Relaxed structures from a DFT study of interstitial F in amorphous In-Zn oxide (In:Zn = 2:1)

They can include metastable forms and reference structures, such as a clean host or a free molecule. Learned potentials proposed many of the starting structures, and made any amorphous part.

A periodic cell (FIn48O96Zn24, charge -1), relaxed in r2SCAN:
169
Lattice="13.0111 0 0 0 13.0111 0 0 0 13.0111" pbc="T T T"
O 4.949 6.202 0.129
O 8.207 6.512 0.239
In 12.112 8.114 0.151
In 1.932 9.592 0.23
Zn 1.65 6.308 0.297
O 7.91 2.762 0.429
O 5.626 8.935 0.402
In 11.921 4.059 0.648
O 4.152 3.547 0.686
O 11.054 1.989 0.791
In 2.061 12.745 0.818
In 2.049 3.037 0.921
O 12.721 6.056 0.95
O 6.713 11.393 1.037
O 2.715 7.885 1.132
Zn 6.016 2.985 1.163
O 10.672 11.159 1.237
O 0.062 12.577 1.302
Zn 6.594 0.232 1.376
In 6.456 7.128 1.394
O 3.148 11.069 1.382
O 9.953 4.532 1.45
Zn 5.05 10.461 1.455
O 0.334 9.407 1.562
In 9.247 9.55 1.55
O 10.74 8.096 1.694
O 2.186 5.071 1.825
O 6.412 4.882 1.869
In 9.291 2.481 1.983
In 9.528 6.47 1.986
O 2.415 1.342 2.124
In 4.231 5.285 2.125
O 0.228 3.242 2.239
O 8.311 0.629 2.485
In 12.356 1.312 2.48
Zn 9.602 12.278 2.477
O 8.033 7.919 2.621
O 5.879 1.571 2.695
Zn 1.572 8.278 2.716
In 12.37 10.94 2.665
Zn 0.435 5.331 2.757
O 4.983 7.099 2.931
O 8.995 10.593 3.346
In 3.957 1.857 3.395
O 5.121 10.357 3.392
Zn 3.012 11.203 3.372
O 11.267 12.606 3.447
O 10.665 2.26 3.637
O 8.202 3.39 3.738
Zn 6.595 4.579 3.732
O 4.604 3.935 3.877
O 0.75 6.984 3.862
In 7.092 10.497 3.947
O 1.035 11.714 3.888
O 2.566 9.366 3.978
O 9.864 6.186 4.054
In 7.35 1.46 4.339
O 12.1 9.359 4.256
O 3.704 12.883 4.256
O 12.187 4.866 4.353
In 4.566 8.558 4.365
In 10.17 4.098 4.55
Zn 8.231 7.388 4.643
O 12.933 1.409 4.659
In 11.72 7.138 4.695
O 2.522 2.341 4.881
In 0.602 3.41 5.047
O 6.752 12.259 5.093
In 1.697 0.404 5.234
In 10.855 0.661 5.158
O 6.998 5.856 5.161
O 6.903 8.777 5.187
In 0.981 10.196 5.326
Zn 10.691 9.857 5.535
In 1.872 6.822 5.685
O 8.867 1.059 5.776
O 2.028 4.808 5.793
O 3.937 7.244 5.84
O 6.303 2.52 5.889
In 3.878 3.755 5.907
In 4.673 11.986 5.861
O 9.96 8.037 5.95
O 4.645 9.97 6.24
O 10.024 11.504 6.187
O 2.421 11.669 6.289
O 9.475 3.79 6.489
In 7.423 4.287 6.52
Zn 5.725 6.649 6.598
O 12.789 6.88 6.581
O 1.654 8.72 6.582
In 8.159 12.267 6.727
O 12.385 10.222 6.812
O 12.653 3.494 6.933
Zn 6.388 9.362 6.989
O 11.204 0.696 7.231
O 5.13 4.886 7.207
O 1.33 0.972 7.317
O 3.953 2.399 7.502
Zn 13.009 8.559 7.647
In 3.452 8.814 7.636
O 5.415 12.812 7.612
O 7.651 6.091 7.817
In 9.469 7.086 7.754
In 5.863 1.864 7.935
In 9.41 2.134 7.876
In 12.797 5.264 7.888
O 7.336 10.7 7.941
In 11.409 11.694 7.902
O 5.406 8.065 8.075
In 12.619 1.863 8.211
In 2.07 12.19 8.256
O 7.482 3.207 8.434
O 8.331 0.388 8.492
O 10.846 5.766 8.472
O 2.595 7.01 8.498
F 2.202 4.364 8.623
Zn 3.875 5.542 8.551
Zn 2.582 2.058 8.7
O 2.569 10.262 9.02
O 0.147 12.03 9.117
O 10.897 2.416 9.37
O 9.491 8.371 9.407
Zn 8.407 9.963 9.41
In 6.225 12.092 9.403
O 12.947 8.629 9.535
O 10.291 11.024 9.488
In 7.097 4.991 9.56
O 2.829 0.324 9.827
O 0.882 2.281 9.786
O 5.897 1.143 10.008
O 0.136 5.529 9.971
O 5.196 5.808 10.022
Zn 5.355 7.803 10.029
Zn 9.292 12.568 10.134
In 1.669 7.265 10.329
Zn 11.059 9.129 10.36
In 0.513 10.462 10.416
In 11.009 5.603 10.51
O 7.78 11.429 10.626
O 3.572 3.134 10.742
In 1.537 4.014 10.746
O 8.761 5.679 10.675
O 6.938 8.664 10.658
Zn 3.567 10.415 10.69
O 3.627 8.432 10.939
Zn 1.03 0.69 10.958
O 5.12 11.373 11.054
O 9.119 1.017 11.341
In 4.152 1.147 11.312
O 6.722 3.891 11.375
O 12.232 0.271 11.543
In 7.246 1.807 11.538
In 10.984 1.923 11.498
In 8.641 7.687 11.461
O 2.519 5.685 11.607
O 10.836 7.401 11.604
In 4.582 4.661 11.783
O 1.951 11.084 11.822
O 10.656 4.034 11.855
O 12.006 10.094 11.857
O 0.939 8.023 12.122
In 6.773 10.32 12.135
O 2.336 1.143 12.401
O 0.579 3.455 12.499
In 8.536 4.562 12.56
O 8.646 9.424 12.639
Zn 4.139 7.853 12.7
O 5.708 1.176 12.826
Zn 11.756 11.872 12.773

A periodic cell (FIn48O96Zn24, charge -1), relaxed in HSE06:
169
Lattice="13.0111 0 0 0 13.0111 0 0 0 13.0111" pbc="T T T"
O 4.949 6.205 0.139
In 12.112 8.109 0.141
O 8.201 6.505 0.239
In 1.899 9.607 0.24
Zn 1.65 6.312 0.306
O 7.913 2.781 0.425
O 5.64 8.931 0.413
In 11.932 4.05 0.623
O 4.147 3.575 0.684
O 11.044 1.997 0.785
In 2.062 3.069 0.934
O 12.717 6.045 0.948
In 2.069 12.783 0.863
O 6.654 11.437 0.954
O 2.692 7.916 1.133
Zn 6.008 2.994 1.162
O 10.684 11.157 1.255
O 0.075 12.603 1.329
Zn 6.595 0.258 1.361
O 9.963 4.541 1.418
In 6.457 7.124 1.398
Zn 5.046 10.474 1.442
O 3.123 11.089 1.383
In 9.255 9.544 1.536
O 0.31 9.425 1.564
O 10.727 8.089 1.653
O 2.196 5.083 1.845
O 6.396 4.886 1.888
In 9.294 2.497 1.97
In 9.539 6.464 1.976
O 2.459 1.385 2.12
In 4.238 5.285 2.132
O 0.221 3.239 2.207
O 8.316 0.652 2.471
In 12.34 1.333 2.475
Zn 9.593 12.279 2.481
O 8.049 7.882 2.618
O 5.88 1.575 2.714
Zn 1.529 8.287 2.72
In 12.368 10.956 2.681
Zn 0.425 5.315 2.76
O 4.978 7.1 2.925
O 8.92 10.602 3.281
In 3.969 1.851 3.427
O 5.128 10.335 3.376
Zn 3.005 11.206 3.377
O 11.26 12.619 3.451
O 10.668 2.272 3.627
O 8.221 3.392 3.724
Zn 6.594 4.561 3.743
O 4.6 3.921 3.894
O 0.731 6.976 3.873
O 1.023 11.716 3.912
O 9.904 6.176 4.038
O 2.547 9.373 3.969
In 7.071 10.476 3.992
In 7.376 1.472 4.329
In 4.528 8.56 4.335
O 12.108 9.357 4.266
O 3.704 12.876 4.274
O 12.2 4.833 4.38
In 10.173 4.095 4.547
Zn 8.235 7.367 4.63
O 12.943 1.421 4.653
In 11.731 7.115 4.725
O 2.526 2.327 4.905
In 10.874 0.685 5.145
In 0.609 3.401 5.094
O 6.745 12.232 5.12
In 1.692 0.402 5.248
O 7.019 5.835 5.171
O 6.922 8.763 5.204
In 0.981 10.198 5.335
Zn 10.723 9.817 5.586
O 8.887 1.018 5.737
In 1.866 6.811 5.68
O 2.039 4.807 5.773
O 3.921 7.251 5.808
O 6.353 2.507 5.9
In 3.872 3.761 5.914
In 4.668 11.984 5.879
O 9.989 7.99 5.976
O 4.634 9.968 6.214
O 10.016 11.452 6.217
O 2.408 11.68 6.301
O 9.468 3.756 6.474
In 7.425 4.287 6.543
Zn 5.708 6.65 6.554
O 12.806 6.861 6.601
O 1.661 8.708 6.56
In 8.176 12.25 6.717
O 12.404 10.217 6.826
O 12.678 3.494 6.975
Zn 6.371 9.369 6.988
O 11.227 0.678 7.204
O 5.125 4.9 7.182
O 1.324 0.966 7.326
O 3.976 2.425 7.509
In 3.45 8.813 7.618
O 5.381 12.816 7.625
Zn 0.033 8.555 7.658
O 7.677 6.067 7.835
In 9.469 7.077 7.779
In 5.872 1.853 7.93
In 9.405 2.126 7.862
In 12.777 5.264 7.914
O 7.319 10.711 7.936
In 11.411 11.688 7.896
O 5.393 8.057 8.053
In 12.613 1.848 8.22
In 2.068 12.186 8.27
O 7.476 3.206 8.44
O 8.327 0.399 8.451
O 10.839 5.759 8.495
O 2.606 7.032 8.515
F 2.226 4.38 8.634
Zn 3.892 5.557 8.552
Zn 2.576 2.047 8.673
O 2.596 10.264 8.985
O 0.148 12.014 9.114
O 10.881 2.353 9.355
O 9.488 8.377 9.405
Zn 8.405 9.973 9.4
In 6.203 12.085 9.399
O 12.96 8.637 9.544
O 10.291 11.041 9.476
In 7.112 4.987 9.572
O 2.832 0.342 9.817
O 0.881 2.297 9.779
O 5.894 1.136 10.006
O 0.134 5.528 9.975
O 5.218 5.8 10.021
Zn 5.359 7.801 10.016
Zn 9.257 12.58 10.109
In 1.694 7.275 10.346
Zn 11.056 9.132 10.357
In 0.495 10.465 10.419
In 11.015 5.616 10.526
O 7.766 11.431 10.608
In 1.545 4.022 10.743
O 8.768 5.682 10.689
O 6.946 8.648 10.661
Zn 3.551 10.387 10.681
O 3.572 3.157 10.77
O 3.635 8.412 10.949
Zn 1.028 0.724 10.975
O 5.128 11.318 11.012
O 9.09 1.033 11.325
In 4.143 1.182 11.301
O 6.732 3.899 11.376
In 7.23 1.826 11.532
In 10.953 1.911 11.49
In 8.636 7.686 11.472
O 12.227 0.291 11.559
O 2.515 5.692 11.607
O 10.83 7.406 11.602
O 10.674 4.023 11.833
In 4.581 4.684 11.787
O 1.945 11.039 11.797
O 12.003 10.1 11.855
O 0.93 8.023 12.127
In 6.767 10.315 12.117
O 2.35 1.114 12.404
O 0.617 3.471 12.503
In 8.544 4.567 12.558
O 8.631 9.422 12.643
Zn 4.14 7.864 12.728
O 5.696 1.218 12.811
Zn 11.764 11.874 12.785
